Relaxed structures from a DFT study of CH2CHC adsorbed on Si/Ti-terminated C54-TiSi2(131) (axes a < b < c)

They can include metastable forms and reference structures, such as a clean host or a free molecule. Learned potentials proposed many of the starting structures, and made any amorphous part.

A slab (C3H3Si48Ti24), relaxed in rev-vdW-DF2 with the first 36 atoms held:
78
Lattice="11.2998 0 0 -0.3276 9.7828 0 0 0 25" pbc="T T F"
Ti 2.534 0.134 6.02
Si -0.004 1.211 6
Si 8.731 2.317 6.04
Ti 6.192 3.394 6.02
Si 3.653 4.472 6
Si 1.088 5.578 6.04
Ti 9.849 6.655 6.02
Si 7.311 7.733 6
Si 4.746 8.839 6.04
Si 6.667 0.95 6.575
Si 4.103 2.057 6.615
Ti 1.564 3.134 6.596
Si 10.325 4.211 6.575
Si 7.76 5.317 6.615
Ti 5.221 6.395 6.596
Si 2.682 7.472 6.575
Si 0.117 8.578 6.615
Ti 8.879 9.656 6.596
Si 4.083 0.167 8.302
Si 1.518 1.274 8.342
Ti 10.279 2.351 8.322
Si 7.74 3.428 8.302
Si 5.175 4.535 8.342
Ti 2.636 5.612 8.322
Si 0.098 6.689 8.302
Si 8.832 7.796 8.342
Ti 6.294 8.873 8.322
Si 8.189 1.013 8.918
Ti 5.651 2.09 8.898
Si 3.112 3.168 8.878
Si 0.547 4.274 8.918
Ti 9.308 5.351 8.898
Si 6.769 6.428 8.878
Si 4.204 7.535 8.918
Ti 1.666 8.612 8.898
Si 10.427 9.69 8.878
Si 0.506 2.39 10.625
Si 4.175 5.644 10.62
Si 7.833 8.904 10.614
Si 5.602 0.258 10.675
Ti 3.043 1.333 10.682
Si 9.255 3.518 10.676
Ti 6.699 4.587 10.678
Si 1.621 6.766 10.658
Ti 10.355 7.843 10.653
Ti 9.72 1.043 11.207
Si 7.222 2.154 11.18
Ti 2.078 4.292 11.218
Si 10.88 5.404 11.181
Ti 5.743 7.563 11.223
Si 3.235 8.666 11.192
Si 0.932 0.009 11.278
Si 4.605 3.256 11.299
Si 8.264 6.522 11.289
Si 0.637 7.787 12.782
Ti 7.178 0.294 12.868
Si 4.673 1.284 12.927
Ti 10.797 3.537 12.879
Si 8.341 4.531 12.9
Si 5.669 5.701 12.94
Si 1.976 2.457 12.982
Ti 3.145 6.858 13.003
Si 9.33 8.995 12.995
Ti 9.867 6.509 13.449
Si -0.036 1.06 13.508
Si 8.772 2.104 13.543
Ti 6.207 3.258 13.459
Si 3.618 4.297 13.495
Si 1.092 5.372 13.531
Si 7.359 7.569 13.493
Si 4.963 8.636 13.497
Ti 2.196 9.702 13.544
C 3.485 8.194 14.535
H 0.992 8.682 15.53
C 3.118 9.039 15.619
C 1.786 9.361 15.861
H 3.886 9.63 16.14
H 1.835 0.333 16.596

A slab (C3H3Si48Ti24), relaxed in rev-vdW-DF2 with the first 36 atoms held:
78
Lattice="11.2998 0 0 -0.3276 9.7828 0 0 0 25" pbc="T T F"
Ti 2.534 0.134 6.02
Si -0.004 1.211 6
Si 8.731 2.317 6.04
Ti 6.192 3.394 6.02
Si 3.653 4.472 6
Si 1.088 5.578 6.04
Ti 9.849 6.655 6.02
Si 7.311 7.733 6
Si 4.746 8.839 6.04
Si 6.667 0.95 6.575
Si 4.103 2.057 6.615
Ti 1.564 3.134 6.596
Si 10.325 4.211 6.575
Si 7.76 5.317 6.615
Ti 5.221 6.395 6.596
Si 2.682 7.472 6.575
Si 0.117 8.578 6.615
Ti 8.879 9.656 6.596
Si 4.083 0.167 8.302
Si 1.518 1.274 8.342
Ti 10.279 2.351 8.322
Si 7.74 3.428 8.302
Si 5.175 4.535 8.342
Ti 2.636 5.612 8.322
Si 0.098 6.689 8.302
Si 8.832 7.796 8.342
Ti 6.294 8.873 8.322
Si 8.189 1.013 8.918
Ti 5.651 2.09 8.898
Si 3.112 3.168 8.878
Si 0.547 4.274 8.918
Ti 9.308 5.351 8.898
Si 6.769 6.428 8.878
Si 4.204 7.535 8.918
Ti 1.666 8.612 8.898
Si 10.427 9.69 8.878
Si 0.52 2.396 10.616
Si 7.847 8.923 10.617
Si 5.614 0.262 10.688
Ti 3.051 1.322 10.689
Si 9.245 3.516 10.669
Ti 6.691 4.59 10.679
Si 4.149 5.65 10.666
Si 1.625 6.761 10.678
Ti 10.356 7.848 10.65
Ti 5.776 7.559 11.14
Ti 9.736 1.052 11.221
Si 7.223 2.159 11.188
Si 4.616 3.24 11.244
Si 10.854 5.4 11.156
Si 3.252 8.668 11.156
Si 0.941 0.016 11.267
Ti 2.064 4.294 11.328
Si 8.261 6.527 11.261
Si 0.603 7.793 12.759
Ti 7.175 0.303 12.88
Si 4.673 1.282 12.947
Ti 10.806 3.527 12.863
Si 8.333 4.548 12.896
Si 5.63 5.755 12.938
Si 1.997 2.374 13.001
Ti 3.11 6.939 12.998
Si 9.325 8.991 12.979
Ti 6.191 3.286 13.443
Ti 9.827 6.525 13.424
Si 7.303 7.572 13.443
Si 4.918 8.611 13.404
Si 11.234 1.064 13.529
Si 8.743 2.153 13.54
Ti 2.27 9.624 13.496
Si 3.646 4.195 13.67
Si 0.966 5.421 13.659
C 2.594 5.47 14.611
C 3.111 6.617 15.249
C 2.415 7.895 15.168
H 1.333 7.847 15.378
H 4.101 6.588 15.717
H 2.921 8.702 15.738

A slab (C3H3Si48Ti24), relaxed in rev-vdW-DF2 with the first 36 atoms held:
78
Lattice="11.2998 0 0 -0.3276 9.7828 0 0 0 25" pbc="T T F"
Ti 2.534 0.134 6.02
Si -0.004 1.211 6
Si 8.731 2.317 6.04
Ti 6.192 3.394 6.02
Si 3.653 4.472 6
Si 1.088 5.578 6.04
Ti 9.849 6.655 6.02
Si 7.311 7.733 6
Si 4.746 8.839 6.04
Si 6.667 0.95 6.575
Si 4.103 2.057 6.615
Ti 1.564 3.134 6.596
Si 10.325 4.211 6.575
Si 7.76 5.317 6.615
Ti 5.221 6.395 6.596
Si 2.682 7.472 6.575
Si 0.117 8.578 6.615
Ti 8.879 9.656 6.596
Si 4.083 0.167 8.302
Si 1.518 1.274 8.342
Ti 10.279 2.351 8.322
Si 7.74 3.428 8.302
Si 5.175 4.535 8.342
Ti 2.636 5.612 8.322
Si 0.098 6.689 8.302
Si 8.832 7.796 8.342
Ti 6.294 8.873 8.322
Si 8.189 1.013 8.918
Ti 5.651 2.09 8.898
Si 3.112 3.168 8.878
Si 0.547 4.274 8.918
Ti 9.308 5.351 8.898
Si 6.769 6.428 8.878
Si 4.204 7.535 8.918
Ti 1.666 8.612 8.898
Si 10.427 9.69 8.878
Si 0.506 2.389 10.629
Si 4.178 5.648 10.612
Si 7.824 8.9 10.616
Si 5.601 0.255 10.667
Ti 3.042 1.333 10.671
Si 9.255 3.515 10.677
Ti 6.703 4.581 10.673
Si 1.611 6.764 10.661
Ti 10.354 7.845 10.662
Ti 9.719 1.036 11.202
Si 7.225 2.147 11.178
Ti 2.079 4.288 11.223
Si 10.878 5.403 11.181
Si 3.23 8.671 11.198
Si 0.938 0.008 11.273
Si 4.601 3.27 11.279
Si 8.259 6.521 11.29
Ti 5.728 7.572 11.267
Si 0.646 7.801 12.819
Ti 7.163 0.285 12.875
Si 4.669 1.302 12.868
Ti 10.793 3.537 12.883
Si 8.34 4.532 12.898
Si 5.677 5.686 12.944
Si 1.985 2.443 12.993
Ti 3.158 6.817 12.962
Si 9.317 8.99 12.987
Si 11.235 1.062 13.5
Si 8.764 2.098 13.537
Ti 6.212 3.253 13.454
Si 3.624 4.277 13.497
Si 1.093 5.371 13.523
Ti 9.871 6.509 13.452
Si 7.348 7.562 13.497
Ti 2.228 9.717 13.536
Si 4.868 8.721 13.564
C 3.44 8.123 14.54
H 3.616 0.915 15.633
C 2.646 8.633 15.606
C 2.836 0.195 15.91
H 1.905 7.944 16.039
H 2.075 0.544 16.608

A slab (C3H3Si48Ti24), relaxed in rev-vdW-DF2 with the first 36 atoms held:
78
Lattice="11.2998 0 0 -0.3276 9.7828 0 0 0 25" pbc="T T F"
Ti 2.534 0.134 6.02
Si -0.004 1.211 6
Si 8.731 2.317 6.04
Ti 6.192 3.394 6.02
Si 3.653 4.472 6
Si 1.088 5.578 6.04
Ti 9.849 6.655 6.02
Si 7.311 7.733 6
Si 4.746 8.839 6.04
Si 6.667 0.95 6.575
Si 4.103 2.057 6.615
Ti 1.564 3.134 6.596
Si 10.325 4.211 6.575
Si 7.76 5.317 6.615
Ti 5.221 6.395 6.596
Si 2.682 7.472 6.575
Si 0.117 8.578 6.615
Ti 8.879 9.656 6.596
Si 4.083 0.167 8.302
Si 1.518 1.274 8.342
Ti 10.279 2.351 8.322
Si 7.74 3.428 8.302
Si 5.175 4.535 8.342
Ti 2.636 5.612 8.322
Si 0.098 6.689 8.302
Si 8.832 7.796 8.342
Ti 6.294 8.873 8.322
Si 8.189 1.013 8.918
Ti 5.651 2.09 8.898
Si 3.112 3.168 8.878
Si 0.547 4.274 8.918
Ti 9.308 5.351 8.898
Si 6.769 6.428 8.878
Si 4.204 7.535 8.918
Ti 1.666 8.612 8.898
Si 10.427 9.69 8.878
Si 0.527 2.407 10.638
Si 4.17 5.64 10.625
Si 7.823 8.91 10.6
Si 5.602 0.246 10.665
Ti 3.047 1.309 10.675
Si 9.261 3.507 10.668
Ti 6.708 4.583 10.655
Si 1.593 6.779 10.67
Ti 10.341 7.856 10.661
Si 0.939 0.013 11.248
Ti 9.728 1.043 11.205
Si 7.229 2.146 11.161
Si 4.62 3.247 11.234
Si 10.842 5.41 11.17
Ti 5.74 7.561 11.234
Si 3.22 8.644 11.204
Si 8.242 6.532 11.281
Ti 2.072 4.323 11.368
Si 0.58 7.851 12.824
Ti 7.168 0.293 12.851
Si 4.662 1.264 12.894
Ti 10.803 3.55 12.898
Si 8.331 4.528 12.879
Si 5.709 5.701 12.947
Si 1.967 2.386 13.025
Ti 3.113 6.781 12.974
Si 9.3 9.009 12.984
Ti 6.231 3.223 13.434
Si 3.802 4.169 13.393
Ti 9.811 6.527 13.421
Si 11.231 1.062 13.531
Si 8.765 2.109 13.525
Si 7.313 7.595 13.502
Ti 2.247 9.652 13.521
Si 0.951 5.525 13.572
Si 4.877 8.74 13.578
C 3.426 8.21 14.591
C 3.352 6.948 15.216
C 2.088 6.201 15.259
H 1.241 6.825 15.595
H 4.23 6.478 15.68
H 2.163 5.265 15.83

A slab (C3H3Si48Ti24), relaxed in rev-vdW-DF2 with the first 36 atoms held:
78
Lattice="11.2998 0 0 -0.3276 9.7828 0 0 0 25" pbc="T T F"
Ti 2.534 0.134 6.02
Si -0.004 1.211 6
Si 8.731 2.317 6.04
Ti 6.192 3.394 6.02
Si 3.653 4.472 6
Si 1.088 5.578 6.04
Ti 9.849 6.655 6.02
Si 7.311 7.733 6
Si 4.746 8.839 6.04
Si 6.667 0.95 6.575
Si 4.103 2.057 6.615
Ti 1.564 3.134 6.596
Si 10.325 4.211 6.575
Si 7.76 5.317 6.615
Ti 5.221 6.395 6.596
Si 2.682 7.472 6.575
Si 0.117 8.578 6.615
Ti 8.879 9.656 6.596
Si 4.083 0.167 8.302
Si 1.518 1.274 8.342
Ti 10.279 2.351 8.322
Si 7.74 3.428 8.302
Si 5.175 4.535 8.342
Ti 2.636 5.612 8.322
Si 0.098 6.689 8.302
Si 8.832 7.796 8.342
Ti 6.294 8.873 8.322
Si 8.189 1.013 8.918
Ti 5.651 2.09 8.898
Si 3.112 3.168 8.878
Si 0.547 4.274 8.918
Ti 9.308 5.351 8.898
Si 6.769 6.428 8.878
Si 4.204 7.535 8.918
Ti 1.666 8.612 8.898
Si 10.427 9.69 8.878
Si 0.528 2.401 10.612
Si 4.158 5.643 10.593
Si 7.823 8.906 10.645
Si 5.604 0.256 10.691
Ti 3.062 1.326 10.684
Si 9.252 3.53 10.685
Ti 6.7 4.572 10.668
Si 1.593 6.786 10.68
Ti 10.358 7.843 10.664
Ti 9.735 1.074 11.177
Si 7.228 2.121 11.185
Ti 2.079 4.317 11.234
Si 10.879 5.415 11.188
Ti 5.729 7.559 11.228
Si 3.235 8.658 11.171
Si 0.965 0.003 11.252
Si 4.601 3.26 11.313
Si 8.26 6.506 11.254
Si 9.479 9.053 12.828
Ti 7.204 0.227 12.94
Ti 10.804 3.549 12.878
Si 8.333 4.56 12.91
Si 5.574 5.595 12.925
Ti 3.129 6.783 12.872
Si 4.707 1.274 12.96
Si 2.001 2.459 12.951
Si 0.673 7.829 12.95
Ti 2.541 0.008 13.423
Si -0.02 1.115 13.524
Si 8.774 2.132 13.485
Ti 6.242 3.218 13.461
Si 1.051 5.428 13.509
Ti 9.818 6.577 13.53
Si 3.57 4.32 13.578
Si 6.74 7.495 13.639
Si 4.646 8.691 13.576
C 8.354 8.276 14.121
C 9.109 8.036 15.338
H 8.538 5.978 15.61
H 9.773 8.832 15.702
C 9.249 6.774 15.874
H 9.923 6.578 16.707
